Relaxed point defects in FeGe3Ni12 (Im-3m)

Each is one defect in a periodic cell, named by the atoms that it adds and removes. Nearby atoms may have rearranged, and its site needn't be the most stable one. Unless it was free, the lattice is the bulk crystal's, which may come from another functional.

One Fe vacancy (Fe3Ge12Ni48, net moment 24.5 μB), relaxed in r2SCAN:
63
Lattice="7.0585 7.0585 0 0 -7.0585 7.0585 7.0585 0 -7.0585" pbc="T T T"
Ni 5.32 0 -5.32
Ni 7.059 1.739 -5.32
Ni 10.583 1.77 -5.289
Ni 8.828 3.525 -5.289
Ni 12.347 3.534 -5.289
Ni 10.593 5.289 -5.289
Ge 7.059 0 -3.556
Ge 3.529 0 -3.529
Ni 8.828 1.77 -3.534
Ni 12.347 1.77 -3.525
Ge 7.059 3.529 -3.529
Fe 10.588 3.529 -3.529
Ni 8.828 5.289 -3.525
Ni 12.347 5.289 -3.534
Ni 7.059 -1.758 -1.758
Ni 5.3 0 -1.758
Ni 8.817 0 -1.758
Ni 7.059 1.758 -1.758
Ni 10.593 1.77 -1.77
Ni 8.828 3.534 -1.77
Ni 12.347 3.525 -1.77
Ni 10.583 5.289 -1.77
Ni 1.739 0 -1.739
Ni 7.059 5.32 -1.739
Ni 5.32 -5.32 0
Ge 7.059 -3.556 0
Ge 3.529 -3.529 0
Ni 5.3 -1.758 0
Ni 8.817 -1.758 0
Ni 1.739 -1.739 0
Ge 3.503 0 0
Fe 7.059 0 0
Ge 10.614 0 0
Ni 1.739 1.739 0
Ni 5.3 1.758 0
Ni 8.817 1.758 0
Ge 3.529 3.529 0
Ge 7.059 3.556 0
Ni 5.32 5.32 0
Ni 0 -1.739 1.739
Ni 1.739 0 1.739
Ni 3.534 -5.289 1.77
Ni 1.77 -3.525 1.77
Ni 5.289 -3.534 1.77
Ni 3.525 -1.77 1.77
Ni 7.059 -1.758 1.758
Ni 5.3 0 1.758
Ni 8.817 0 1.758
Ni 7.059 1.758 1.758
Ni 1.77 -5.289 3.534
Ni 5.289 -5.289 3.525
Ge 0 -3.529 3.529
Fe 3.529 -3.529 3.529
Ni 1.77 -1.77 3.525
Ni 5.289 -1.77 3.534
Ge 3.529 0 3.529
Ge 7.059 0 3.556
Ni 0 -5.32 5.32
Ni 3.525 -5.289 5.289
Ni 1.77 -3.534 5.289
Ni 5.289 -3.525 5.289
Ni 3.534 -1.77 5.289
Ni 5.32 0 5.32

One Ni vacancy (Fe4Ge12Ni47, net moment 28 μB), relaxed in r2SCAN:
63
Lattice="7.0585 7.0585 0 0 -7.0585 7.0585 7.0585 0 -7.0585" pbc="T T T"
Ni 12.366 5.311 -7.054
Fe 7.059 0.045 -7.013
Ni 8.805 1.763 -7.043
Ni 7.059 -1.741 -5.298
Ni 5.312 0.015 -5.295
Ni 8.805 0.015 -5.295
Ni 10.575 1.774 -5.284
Ni 8.803 3.515 -5.288
Ni 12.346 3.53 -5.286
Ni 10.585 5.284 -5.287
Ge 7.059 0.036 -3.576
Ge 7.059 3.503 -3.555
Ge 7.059 -3.527 -3.527
Ni 5.314 1.77 -3.543
Ni 8.803 1.77 -3.543
Ni 12.346 1.772 -3.529
Fe 10.58 3.526 -3.533
Ni 8.827 5.281 -3.531
Ni 12.342 5.29 -3.53
Ni 7.059 -1.76 -1.76
Ni 5.304 -0.001 -1.765
Ni 8.813 -0.001 -1.765
Ni 7.059 1.754 -1.769
Ni 10.585 1.771 -1.774
Ni 8.827 3.528 -1.777
Ni 12.342 3.528 -1.769
Ni 7.059 5.305 -1.754
Ni 10.583 5.286 -1.773
Ni 7.059 -5.298 -1.741
Ni 12.366 0.005 -1.747
Ni 5.312 -5.295 0.015
Ge 7.059 -3.576 0.036
Ge 3.526 -3.528 0.003
Ni 5.304 -1.765 -0.001
Ni 8.813 -1.765 -0.001
Ni 1.751 -1.747 0.005
Ge 3.528 0.001 0.001
Fe 7.059 -0.005 -0.005
Ge 10.589 0.001 0.001
Ni 5.3 1.755 -0.002
Ni 8.817 1.755 -0.002
Ge 3.533 3.531 0.003
Ge 7.059 3.53 -0.003
Ni 3.542 -5.284 1.774
Ni 1.771 -3.529 1.772
Ni 5.314 -3.543 1.77
Ni 3.532 -1.774 1.771
Ni 7.059 -1.769 1.754
Ni 5.3 -0.002 1.755
Ni 8.817 -0.002 1.755
Ni 7.059 1.754 1.754
Ge 3.526 -7.056 3.531
Ni 1.771 -5.286 3.53
Fe 3.537 -3.533 3.526
Ni 1.775 -1.769 3.528
Ni 5.29 -1.777 3.528
Ge 3.533 0.003 3.531
Ge 7.059 -0.003 3.53
Ni 1.751 -7.054 5.311
Ni 3.532 -5.287 5.284
Ni 1.775 -3.53 5.29
Ni 5.29 -3.531 5.281
Ni 3.534 -1.773 5.286

One Ge vacancy (Fe4Ge11Ni48, net moment 31 μB), relaxed in r2SCAN:
63
Lattice="7.0585 7.0585 0 0 -7.0585 7.0585 7.0585 0 -7.0585" pbc="T T T"
Ni 5.302 0.003 -5.297
Ni 8.815 0.003 -5.297
Ni 7.059 1.781 -5.277
Ni 10.585 1.775 -5.283
Ni 8.803 3.529 -5.25
Ni 12.346 3.529 -5.289
Ni 10.585 5.283 -5.283
Ge 3.529 0 -3.529
Ge 7.059 0.038 -3.529
Ni 8.803 1.808 -3.529
Ni 12.346 1.769 -3.529
Fe 10.557 3.529 -3.529
Ni 8.803 5.25 -3.529
Ni 12.346 5.289 -3.529
Ni 7.059 -1.754 -1.754
Ni 5.302 0.003 -1.761
Ni 8.815 0.003 -1.761
Ni 7.059 1.781 -1.781
Ni 10.585 1.775 -1.775
Ni 8.803 3.529 -1.808
Ni 12.346 3.529 -1.769
Ni 7.059 5.277 -1.781
Ni 10.585 5.283 -1.775
Ni 5.302 -5.297 0.003
Ni 8.815 -5.297 0.003
Ge 3.529 -3.529 0
Ge 7.059 -3.529 0.038
Ni 5.302 -1.761 0.003
Ni 8.815 -1.761 0.003
Fe 0 0 0
Ge 3.529 0 0
Fe 7.059 0 0
Ge 10.588 0 0
Ni 5.302 1.761 -0.003
Ni 8.815 1.761 -0.003
Ge 3.529 3.529 0
Ge 7.059 3.529 -0.038
Ni 5.302 5.297 -0.003
Ni 8.815 5.297 -0.003
Ni 3.532 -5.283 1.775
Ni 1.771 -3.529 1.769
Ni 5.314 -3.529 1.808
Ni 0 -1.754 1.754
Ni 3.532 -1.775 1.775
Ni 7.059 -1.781 1.781
Ni 5.302 -0.003 1.761
Ni 8.815 -0.003 1.761
Ni 7.059 1.754 1.754
Ni 1.771 -5.289 3.529
Ni 5.314 -5.25 3.529
Ge 0 -3.529 3.529
Fe 3.56 -3.529 3.529
Ni 1.771 -1.769 3.529
Ni 5.314 -1.808 3.529
Ge 3.529 0 3.529
Ge 7.059 -0.038 3.529
Ni 0 -5.304 5.304
Ni 3.532 -5.283 5.283
Ni 1.771 -3.529 5.289
Ni 5.314 -3.529 5.25
Ni 3.532 -1.775 5.283
Ni 5.302 -0.003 5.297
Ni 8.815 -0.003 5.297
